Relaxed structures: amorphous Al0.8Tb0.2O0.91N0.39 on 4H-SiC

The learned potential PET-MAD made the insulator by melting and quenching. DFT then relaxed each cell, the stacks only partly.

A periodic stack with two interfaces, and hydrogen caps where the channel is cut (Al40C120H24N22O54Si120Tb10), relaxed in r2SCAN:
390
Lattice="9.2284 5.328 0 -9.2284 5.328 0 0 0 45.5419" pbc="T T T"
Si 3.127 5.3 0.028
Si 4.626 7.891 0.04
Si 0.048 10.62 0.015
Si -3.025 5.307 0.065
Si 1.554 2.652 0.323
C -6.109 7.089 0.54
C 0.015 1.753 0.641
C -4.593 4.39 0.589
C 1.542 4.437 0.601
C 4.676 4.432 0.61
C -3.069 7.084 0.646
C 0.002 7.088 0.613
C 3.061 7.072 0.63
C 6.194 7.073 0.631
C -1.499 9.727 0.573
C 1.564 9.722 0.589
C -1.519 4.392 0.67
Si -4.611 4.425 2.499
Si -1.538 4.43 2.524
Si 1.534 4.447 2.538
Si 4.639 4.442 2.493
Si -6.138 7.101 2.524
Si -3.07 7.107 2.509
Si -0.004 7.106 2.49
Si 3.071 7.101 2.507
Si 6.158 7.097 2.507
Si 1.54 9.748 2.492
Si -1.533 9.752 2.484
Si -0.005 1.773 2.551
C -1.538 0.888 3.142
C 1.538 0.888 3.142
C -6.152 3.552 3.142
C -3.076 3.552 3.142
C 0 3.552 3.142
C 3.076 3.552 3.142
C 6.152 3.552 3.142
C -4.614 6.216 3.142
C -1.538 6.216 3.142
C 1.538 6.216 3.142
C 4.614 6.216 3.142
C 0 8.88 3.142
Si -1.538 0.888 5.036
Si 1.538 0.888 5.036
Si -6.152 3.552 5.036
Si -3.076 3.552 5.036
Si 0 3.552 5.036
Si 3.076 3.552 5.036
Si 6.152 3.552 5.036
Si -4.614 6.216 5.036
Si -1.538 6.216 5.036
Si 1.538 6.216 5.036
Si 4.614 6.216 5.036
Si 0 8.88 5.036
C -3.076 1.776 5.666
C 0 1.776 5.666
C 3.076 1.776 5.666
C -7.69 4.44 5.666
C -4.614 4.44 5.666
C -1.538 4.44 5.666
C 1.538 4.44 5.666
C 4.614 4.44 5.666
C 7.69 4.44 5.666
C -3.076 7.104 5.666
C 0 7.104 5.666
C 3.076 7.104 5.666
Si -3.076 1.776 7.554
Si 0 1.776 7.554
Si 3.076 1.776 7.554
Si -7.69 4.44 7.554
Si -4.614 4.44 7.554
Si -1.538 4.44 7.554
Si 1.538 4.44 7.554
Si 4.614 4.44 7.554
Si 7.69 4.44 7.554
Si -3.076 7.104 7.554
Si 0 7.104 7.554
Si 3.076 7.104 7.554
C 0 0 8.178
C -4.614 2.664 8.178
C -1.538 2.664 8.178
C 1.538 2.664 8.178
C 4.614 2.664 8.178
C -6.152 5.328 8.178
C -3.076 5.328 8.178
C 0 5.328 8.178
C 3.076 5.328 8.178
C 6.152 5.328 8.178
C -1.538 7.992 8.178
C 1.538 7.992 8.178
Si 0 0 10.071
Si -4.614 2.664 10.071
Si -1.538 2.664 10.071
Si 1.538 2.664 10.071
Si 4.614 2.664 10.071
Si -6.152 5.328 10.071
Si -3.076 5.328 10.071
Si 0 5.328 10.071
Si 3.076 5.328 10.071
Si 6.152 5.328 10.071
Si -1.538 7.992 10.071
Si 1.538 7.992 10.071
C -3.076 1.776 10.702
C 0 1.776 10.702
C 3.076 1.776 10.702
C -7.69 4.44 10.702
C -4.614 4.44 10.702
C -1.538 4.44 10.702
C 1.538 4.44 10.702
C 4.614 4.44 10.702
C 7.69 4.44 10.702
C -3.076 7.104 10.702
C 0 7.104 10.702
C 3.076 7.104 10.702
H -3.076 1.776 11.772
H 0 1.776 11.772
H 3.076 1.776 11.772
H -7.69 4.44 11.772
H -4.614 4.44 11.772
H -1.538 4.44 11.772
H 1.538 4.44 11.772
H 4.614 4.44 11.772
H 7.69 4.44 11.772
H -3.076 7.104 11.772
H 0 7.104 11.772
H 3.076 7.104 11.772
H -3.076 1.776 15.632
H 0 1.776 15.632
H 3.076 1.776 15.632
H -7.69 4.44 15.632
H -4.614 4.44 15.632
H -1.538 4.44 15.632
H 1.538 4.44 15.632
H 4.614 4.44 15.632
H 7.69 4.44 15.632
H -3.076 7.104 15.632
H 0 7.104 15.632
H 3.076 7.104 15.632
C -3.076 1.776 16.702
C 0 1.776 16.702
C 3.076 1.776 16.702
C -7.69 4.44 16.702
C -4.614 4.44 16.702
C -1.538 4.44 16.702
C 1.538 4.44 16.702
C 4.614 4.44 16.702
C 7.69 4.44 16.702
C -3.076 7.104 16.702
C 0 7.104 16.702
C 3.076 7.104 16.702
Si 0 0 17.333
Si -4.614 2.664 17.333
Si -1.538 2.664 17.333
Si 1.538 2.664 17.333
Si 4.614 2.664 17.333
Si -6.152 5.328 17.333
Si -3.076 5.328 17.333
Si 0 5.328 17.333
Si 3.076 5.328 17.333
Si 6.152 5.328 17.333
Si -1.538 7.992 17.333
Si 1.538 7.992 17.333
C 0 0 19.227
C -4.614 2.664 19.227
C -1.538 2.664 19.227
C 1.538 2.664 19.227
C 4.614 2.664 19.227
C -6.152 5.328 19.227
C -3.076 5.328 19.227
C 0 5.328 19.227
C 3.076 5.328 19.227
C 6.152 5.328 19.227
C -1.538 7.992 19.227
C 1.538 7.992 19.227
Si -3.076 1.776 19.85
Si 0 1.776 19.85
Si 3.076 1.776 19.85
Si -7.69 4.44 19.85
Si -4.614 4.44 19.85
Si -1.538 4.44 19.85
Si 1.538 4.44 19.85
Si 4.614 4.44 19.85
Si 7.69 4.44 19.85
Si -3.076 7.104 19.85
Si 0 7.104 19.85
Si 3.076 7.104 19.85
C -3.076 1.776 21.738
C 0 1.776 21.738
C 3.076 1.776 21.738
C -7.69 4.44 21.738
C -4.614 4.44 21.738
C -1.538 4.44 21.738
C 1.538 4.44 21.738
C 4.614 4.44 21.738
C 7.69 4.44 21.738
C -3.076 7.104 21.738
C 0 7.104 21.738
C 3.076 7.104 21.738
Si -1.538 0.888 22.369
Si 1.538 0.888 22.369
Si -6.152 3.552 22.369
Si -3.076 3.552 22.369
Si 0 3.552 22.369
Si 3.076 3.552 22.369
Si 6.152 3.552 22.369
Si -4.614 6.216 22.369
Si -1.538 6.216 22.369
Si 1.538 6.216 22.369
Si 4.614 6.216 22.369
Si 0 8.88 22.369
C -1.538 0.888 24.262
C 1.538 0.888 24.262
C -6.152 3.552 24.262
C -3.076 3.552 24.262
C 0 3.552 24.262
C 3.076 3.552 24.262
C 6.152 3.552 24.262
C -4.614 6.216 24.262
C -1.538 6.216 24.262
C 1.538 6.216 24.262
C 4.614 6.216 24.262
C 0 8.88 24.262
Si -3.067 1.782 24.898
Si 0 1.791 24.907
Si -1.547 4.444 24.911
Si 1.54 4.44 24.898
Si 4.609 4.44 24.893
Si 7.676 4.432 24.872
Si -4.622 4.455 24.919
Si -6.151 7.101 24.929
Si -3.082 7.103 24.914
Si -0.007 7.109 24.861
Si 3.081 7.106 24.883
Si 1.53 9.77 24.88
C -0.019 7.133 26.724
C -3.054 1.807 26.789
C -0.006 1.821 26.811
C 3.066 1.78 26.849
C 7.632 4.434 26.753
C -4.66 4.484 26.822
C -1.563 4.484 26.799
C 1.533 4.467 26.784
C 4.591 4.463 26.771
C -3.099 7.127 26.825
C 3.086 7.133 26.772
C 1.469 9.774 26.757
Si -0.008 5.371 27.349
Si 9.137 5.357 27.307
Si 1.524 7.988 27.325
Si -4.594 2.702 27.351
Si 3.067 5.365 27.42
Si 6.121 5.359 27.378
Si -1.546 7.99 27.382
Si -1.524 2.738 27.506
Si 1.548 2.703 27.458
Si 4.596 2.707 27.479
Si -6.268 5.316 27.506
Si -3.109 5.362 27.519
O 8.845 5.337 28.929
O -4.452 2.798 29.004
O 6.055 5.37 29.043
O 0.087 5.565 28.968
O 1.496 7.872 28.969
O 1.622 2.79 29.098
O 3.205 5.395 29.051
O -1.487 7.816 29.097
N 4.709 2.832 29.224
N -1.532 2.884 29.234
N -6.654 5.209 29.201
N -3.153 5.409 29.265
Al 4.585 4.65 29.827
Al -3.086 3.654 29.907
Al -3.057 7.159 29.868
Al 0.091 7.19 29.924
Al -8.311 4.99 29.978
Tb 3.245 8.686 30.432
Tb 0.315 3.932 30.491
Tb -1.736 1.068 30.555
Tb -6.137 6.951 30.562
O 0.503 8.846 30.928
O 0.776 0.973 31.126
O -5.097 5.183 31.538
N -0.042 6.175 31.461
N -3.477 2.649 31.595
N 4.836 5.051 31.634
O -3.208 7.678 31.58
O 2.096 4.428 31.933
O -0.676 2.609 32.249
Al 6.179 3.995 32.21
O 7.697 4.82 32.178
N 2.694 7.53 32.327
Al 1.545 6.041 32.371
Al 4.445 6.733 32.419
Al -0.202 9.094 32.538
O 2.566 1.871 32.796
Al 0.844 1.422 32.913
Al -2.233 3.049 32.974
Al -4.112 5.369 32.955
O -2.328 4.929 33.088
Al -0.868 6.033 33.063
O -8.188 4.758 33.346
Tb 3.5 3.664 33.443
O -1.173 7.803 33.474
Al 2.484 8.997 33.605
O 5.911 4.093 34.108
N -5.103 4.372 34.239
N 0.574 5.583 34.192
O -4.03 6.825 34.187
N 4.108 6.388 34.362
N -2.667 2.178 34.584
O 0.467 2.173 34.584
Al -2.573 7.851 34.558
Al 5.757 5.761 34.914
Al -4.43 2.773 34.998
O 1.995 8.133 35.046
Al 0.786 3.894 35.13
Al 2.244 6.166 35.136
O 2.515 4.285 35.263
Al -4.952 5.818 35.413
O -2.087 7.471 36.149
Tb -0.994 1.819 36.188
O -5.927 6.866 36.458
O 6.281 5.617 36.585
N -0.284 3.862 36.703
O -3.871 5.319 36.742
O 4.247 8.155 36.697
Al 2.404 8.257 36.759
N 1.752 6.554 36.942
Tb -0.484 6.096 37.003
Tb -3.775 7.484 37.621
Al -4.784 4.214 37.776
N -6.742 4.392 37.971
Al -6.8 6.288 37.954
Al 5.879 5.541 38.306
N 0.729 1.576 38.458
Al 0.306 3.431 38.491
Al 2.443 5.903 38.487
O 6.239 3.891 38.725
O 4.258 5.889 38.922
O -1.693 6.888 38.949
O -5.197 6.49 38.981
O -2.147 1.331 39.059
O -3.876 4.002 39.239
N 1.426 4.658 39.204
O -0.232 9.563 39.287
O 2.488 7.487 39.42
Al 1.545 8.979 39.508
Al -0.476 0.737 39.598
Al -1.706 8.577 39.764
N -1.02 3.83 39.929
Al -2.639 2.885 40.058
Al -4.412 5.521 40.232
Al -1.522 5.658 40.3
Al 3.881 6.905 40.413
Al 0.625 4.474 40.867
O -5.767 5.008 41.181
N 5.368 7.525 41.337
O 1.267 8.841 41.285
O -0.47 0.887 41.408
N -2.99 5.635 41.376
O -2.184 8.671 41.387
N -0.17 6.141 41.492
O 2.752 6.355 41.724
O 4.685 4.696 41.931
O 1.691 3.597 41.966
Al 1.192 7.264 42.145
Tb -7.606 5.429 42.251
Al 2.988 4.637 42.371
Tb -4.333 4.243 42.724
Al 6.039 3.66 42.77
Al 5.027 6.318 42.79
Al -1.559 6.13 42.915
Al -1.271 0.96 43.025
N 6.423 5.373 43.695
O -1.707 7.801 43.818
O 1.45 7.9 43.809
O -4.398 8.114 43.832
O 0.079 0.157 43.918
O -1.445 2.503 43.877
O -6.104 5.23 43.88
O -0.235 5.381 43.945
O -2.892 5.314 43.987
O 3.193 5.275 43.977
O 4.643 7.692 43.951
Si 1.525 7.926 45.431
Si -4.533 8.008 45.443
Si -1.524 2.656 45.5
Si -6.133 5.269 45.509
Si -0.045 5.322 45.521
Si 6.233 5.323 45.455
Si -1.54 7.928 45.466

A periodic stack with two interfaces, and hydrogen caps where the channel is cut (Al40C120H24N22O54Si120Tb10), relaxed in r2SCAN:
390
Lattice="9.2284 5.328 0 -9.2284 5.328 0 0 0 44.5827" pbc="T T T"
Si -0.001 0.004 0.026
Si 6.159 5.291 0.018
Si -4.625 7.97 0.006
Si 0.001 5.322 0.07
Si 3.082 5.292 0.087
Si -6.168 5.316 0.154
C 6.124 7.097 0.549
C -0.029 1.8 0.57
C 3.056 1.786 0.628
C -4.6 4.428 0.598
C -1.56 4.435 0.591
C 1.535 4.414 0.625
C -3.088 7.118 0.627
C -0.018 7.101 0.637
C 3.064 7.095 0.595
C -1.532 9.757 0.613
C 4.626 4.413 0.661
C 1.516 9.748 0.678
Si -0.004 1.787 2.486
Si 3.07 1.784 2.518
Si -4.604 4.431 2.503
Si -1.546 4.437 2.495
Si 1.537 4.428 2.517
Si 4.622 4.431 2.532
Si -3.077 7.107 2.509
Si -0.003 7.109 2.514
Si 3.075 7.107 2.498
Si 6.145 7.106 2.483
Si -1.536 9.762 2.51
Si 1.528 9.758 2.534
C -1.538 0.888 3.142
C 1.538 0.888 3.142
C -6.152 3.552 3.142
C -3.076 3.552 3.142
C 0 3.552 3.142
C 3.076 3.552 3.142
C 6.152 3.552 3.142
C -4.614 6.216 3.142
C -1.538 6.216 3.142
C 1.538 6.216 3.142
C 4.614 6.216 3.142
C 0 8.88 3.142
Si -1.538 0.888 5.036
Si 1.538 0.888 5.036
Si -6.152 3.552 5.036
Si -3.076 3.552 5.036
Si 0 3.552 5.036
Si 3.076 3.552 5.036
Si 6.152 3.552 5.036
Si -4.614 6.216 5.036
Si -1.538 6.216 5.036
Si 1.538 6.216 5.036
Si 4.614 6.216 5.036
Si 0 8.88 5.036
C -3.076 1.776 5.666
C 0 1.776 5.666
C 3.076 1.776 5.666
C -7.69 4.44 5.666
C -4.614 4.44 5.666
C -1.538 4.44 5.666
C 1.538 4.44 5.666
C 4.614 4.44 5.666
C 7.69 4.44 5.666
C -3.076 7.104 5.666
C 0 7.104 5.666
C 3.076 7.104 5.666
Si -3.076 1.776 7.554
Si 0 1.776 7.554
Si 3.076 1.776 7.554
Si -7.69 4.44 7.554
Si -4.614 4.44 7.554
Si -1.538 4.44 7.554
Si 1.538 4.44 7.554
Si 4.614 4.44 7.554
Si 7.69 4.44 7.554
Si -3.076 7.104 7.554
Si 0 7.104 7.554
Si 3.076 7.104 7.554
C 0 0 8.178
C -4.614 2.664 8.178
C -1.538 2.664 8.178
C 1.538 2.664 8.178
C 4.614 2.664 8.178
C -6.152 5.328 8.178
C -3.076 5.328 8.178
C 0 5.328 8.178
C 3.076 5.328 8.178
C 6.152 5.328 8.178
C -1.538 7.992 8.178
C 1.538 7.992 8.178
Si 0 0 10.071
Si -4.614 2.664 10.071
Si -1.538 2.664 10.071
Si 1.538 2.664 10.071
Si 4.614 2.664 10.071
Si -6.152 5.328 10.071
Si -3.076 5.328 10.071
Si 0 5.328 10.071
Si 3.076 5.328 10.071
Si 6.152 5.328 10.071
Si -1.538 7.992 10.071
Si 1.538 7.992 10.071
C -3.076 1.776 10.702
C 0 1.776 10.702
C 3.076 1.776 10.702
C -7.69 4.44 10.702
C -4.614 4.44 10.702
C -1.538 4.44 10.702
C 1.538 4.44 10.702
C 4.614 4.44 10.702
C 7.69 4.44 10.702
C -3.076 7.104 10.702
C 0 7.104 10.702
C 3.076 7.104 10.702
H -3.076 1.776 11.772
H 0 1.776 11.772
H 3.076 1.776 11.772
H -7.69 4.44 11.772
H -4.614 4.44 11.772
H -1.538 4.44 11.772
H 1.538 4.44 11.772
H 4.614 4.44 11.772
H 7.69 4.44 11.772
H -3.076 7.104 11.772
H 0 7.104 11.772
H 3.076 7.104 11.772
H -3.076 1.776 15.632
H 0 1.776 15.632
H 3.076 1.776 15.632
H -7.69 4.44 15.632
H -4.614 4.44 15.632
H -1.538 4.44 15.632
H 1.538 4.44 15.632
H 4.614 4.44 15.632
H 7.69 4.44 15.632
H -3.076 7.104 15.632
H 0 7.104 15.632
H 3.076 7.104 15.632
C -3.076 1.776 16.702
C 0 1.776 16.702
C 3.076 1.776 16.702
C -7.69 4.44 16.702
C -4.614 4.44 16.702
C -1.538 4.44 16.702
C 1.538 4.44 16.702
C 4.614 4.44 16.702
C 7.69 4.44 16.702
C -3.076 7.104 16.702
C 0 7.104 16.702
C 3.076 7.104 16.702
Si 0 0 17.333
Si -4.614 2.664 17.333
Si -1.538 2.664 17.333
Si 1.538 2.664 17.333
Si 4.614 2.664 17.333
Si -6.152 5.328 17.333
Si -3.076 5.328 17.333
Si 0 5.328 17.333
Si 3.076 5.328 17.333
Si 6.152 5.328 17.333
Si -1.538 7.992 17.333
Si 1.538 7.992 17.333
C 0 0 19.227
C -4.614 2.664 19.227
C -1.538 2.664 19.227
C 1.538 2.664 19.227
C 4.614 2.664 19.227
C -6.152 5.328 19.227
C -3.076 5.328 19.227
C 0 5.328 19.227
C 3.076 5.328 19.227
C 6.152 5.328 19.227
C -1.538 7.992 19.227
C 1.538 7.992 19.227
Si -3.076 1.776 19.85
Si 0 1.776 19.85
Si 3.076 1.776 19.85
Si -7.69 4.44 19.85
Si -4.614 4.44 19.85
Si -1.538 4.44 19.85
Si 1.538 4.44 19.85
Si 4.614 4.44 19.85
Si 7.69 4.44 19.85
Si -3.076 7.104 19.85
Si 0 7.104 19.85
Si 3.076 7.104 19.85
C -3.076 1.776 21.738
C 0 1.776 21.738
C 3.076 1.776 21.738
C -7.69 4.44 21.738
C -4.614 4.44 21.738
C -1.538 4.44 21.738
C 1.538 4.44 21.738
C 4.614 4.44 21.738
C 7.69 4.44 21.738
C -3.076 7.104 21.738
C 0 7.104 21.738
C 3.076 7.104 21.738
Si -1.538 0.888 22.369
Si 1.538 0.888 22.369
Si -6.152 3.552 22.369
Si -3.076 3.552 22.369
Si 0 3.552 22.369
Si 3.076 3.552 22.369
Si 6.152 3.552 22.369
Si -4.614 6.216 22.369
Si -1.538 6.216 22.369
Si 1.538 6.216 22.369
Si 4.614 6.216 22.369
Si 0 8.88 22.369
C -1.538 0.888 24.262
C 1.538 0.888 24.262
C -6.152 3.552 24.262
C -3.076 3.552 24.262
C 0 3.552 24.262
C 3.076 3.552 24.262
C 6.152 3.552 24.262
C -4.614 6.216 24.262
C -1.538 6.216 24.262
C 1.538 6.216 24.262
C 4.614 6.216 24.262
C 0 8.88 24.262
Si 0 1.785 24.896
Si -7.686 4.448 24.946
Si -4.611 4.441 24.91
Si -1.538 4.44 24.873
Si 1.547 4.429 24.912
Si 4.618 4.438 24.875
Si 7.699 4.444 24.869
Si -6.16 7.092 24.949
Si -3.07 7.113 24.883
Si 0.001 7.103 24.885
Si 3.072 7.098 24.894
Si 6.147 7.099 24.852
C 4.636 4.432 26.742
C 7.72 4.472 26.732
C -0.001 7.091 26.747
C 6.135 7.085 26.72
C -0.023 1.812 26.794
C -4.569 4.433 26.829
C -1.533 4.442 26.751
C 1.567 4.409 26.82
C -3.054 7.141 26.762
C 3.071 7.09 26.774
C -7.68 4.46 26.898
C -6.16 7.074 26.949
Si -1.612 2.676 27.338
Si 6.176 5.319 27.314
Si 4.617 7.947 27.344
Si -0.026 0.055 27.439
Si 0.021 5.317 27.362
Si 3.11 5.308 27.44
Si -3.011 5.386 27.366
Si -4.589 8.005 27.398
Si -1.489 8.043 27.389
Si 1.514 7.954 27.443
Si 1.486 2.649 27.53
Si -6.083 5.255 27.622
O 0.02 5.226 28.948
O -1.848 2.591 28.989
O 3.337 5.171 29.04
O 6.188 5.329 29
O -2.892 5.602 29.015
O 4.606 7.838 29.025
O -0.3 0.322 29.078
O 4.711 2.779 29.057
N 1.55 7.871 29.122
N -1.403 8.26 29.074
O 1.241 2.478 29.241
N -5.8 5.013 29.405
Al 4.759 4.459 29.876
Al 3.051 8.47 29.864
Al -0.462 2.115 29.992
Al 7.742 4.662 30.109
Al -4.043 4.922 30.164
Al -2.473 7.261 30.236
Al 0.084 7.876 30.154
Al -3.322 1.94 30.282
Al 0.032 5.121 30.63
Tb 3.11 1.831 30.671
O -2.815 9.014 30.987
O -1.635 1.102 31.092
O 4.904 5.938 31.083
O -3.892 6.496 31.111
O -0.629 3.574 31.196
N -0.885 6.62 31.214
O -0.069 9.327 31.205
N -3.594 3.547 31.292
O 3.908 3.759 31.366
O 1.59 5.112 31.436
O 2.999 7.714 31.466
Al 3.183 5.916 31.664
Al -2.11 3.921 32.339
Al 5.4 4.113 32.38
N -5.894 6.003 32.815
Al -4.036 6.44 32.94
Al -1.55 1.114 32.999
Al 0.183 9.299 32.959
Tb -5.393 3.715 33.097
Al 1.508 4.579 33.14
Al -1.068 6.604 33.09
O 0.135 0.429 33.266
N -2.51 5.46 33.393
N 6.33 5.284 33.522
O -1.735 2.747 33.58
O 1.649 2.884 33.605
N 3.161 5.343 33.566
O -3.997 8.095 33.592
O -1.108 8.324 33.711
O 1.682 8.72 33.666
Al 1.76 1.046 33.804
O 0.341 5.743 33.828
Al 4.767 5.892 34.338
O 4.231 7.528 34.69
Al 6.857 4.006 34.884
Tb 3.417 3.001 35.009
Tb 1.905 7.009 35.033
Tb -2.012 4.404 35.618
O 4.913 4.629 35.585
N -7.072 6.265 35.627
O -4.284 4.64 35.661
N 8.148 4.976 36.117
O -2.518 7.984 36.111
O -2.84 2.413 36.243
Al -4.582 2.885 36.43
O 2.904 8.911 36.524
Al 0.556 0.523 36.581
O 0.068 4.741 36.624
Al -5.708 5.304 36.563
O 0.49 7.686 36.625
Al -1.033 8.633 36.879
O 3.574 6.544 37.045
Al 4.185 4.885 37.167
O -0.011 1.991 37.404
N 2.814 3.667 37.439
Al 0.901 3.488 37.477
Al 1.645 8.579 37.646
Tb 7.103 6.44 37.748
O -8.291 4.824 38.04
O -2.247 5.445 37.998
N -5.061 5.798 38.206
O -4.151 3.128 38.313
N 5.574 4.718 38.276
Tb -3.361 7.556 38.314
Tb -0.147 6.201 38.511
O -1.271 8.072 38.504
Al -3.474 4.669 39.014
Tb 3.717 7.022 39.248
Al 2.653 3.774 39.345
O 0.858 4.003 39.279
N 1.666 7.879 39.304
Al 0.868 9.552 39.804
Al -5.672 6.074 39.896
Al 5.429 4.783 40.045
O 3.009 2.371 40.366
O -2.481 3.827 40.405
O -3.898 6.201 40.425
N 3.563 4.857 40.589
O -0.622 10.037 40.553
O -0.43 6.168 40.705
N 5.669 6.505 40.679
N -6.951 4.994 40.785
O -3.05 8.728 40.842
Tb -0.402 4.074 41.288
Al -3.102 2.687 41.613
Al -3.214 7.101 41.899
Al -1.7 9.596 41.857
Al 3.167 3.437 41.952
Al 4.493 6 42.064
Al 2.822 9.017 42.139
Al -7.693 6.078 42.184
Al 0 7.028 42.179
N 1.605 2.595 42.702
N 4.456 7.945 42.663
O -1.721 2.774 42.818
N -1.559 7.944 42.785
N 1.466 7.973 42.798
O 6.148 5.204 42.934
O -3.088 5.573 42.909
O -4.655 7.939 42.884
O 0.038 0.06 42.962
O 3.264 5.089 43.037
O 0.06 5.407 43.022
O -6.307 5.245 43.107
Si -1.583 2.675 44.492
Si 1.518 2.66 44.472
Si -3.082 5.372 44.516
Si -1.55 7.977 44.537
Si 1.505 7.975 44.522
Si 4.572 7.992 44.479
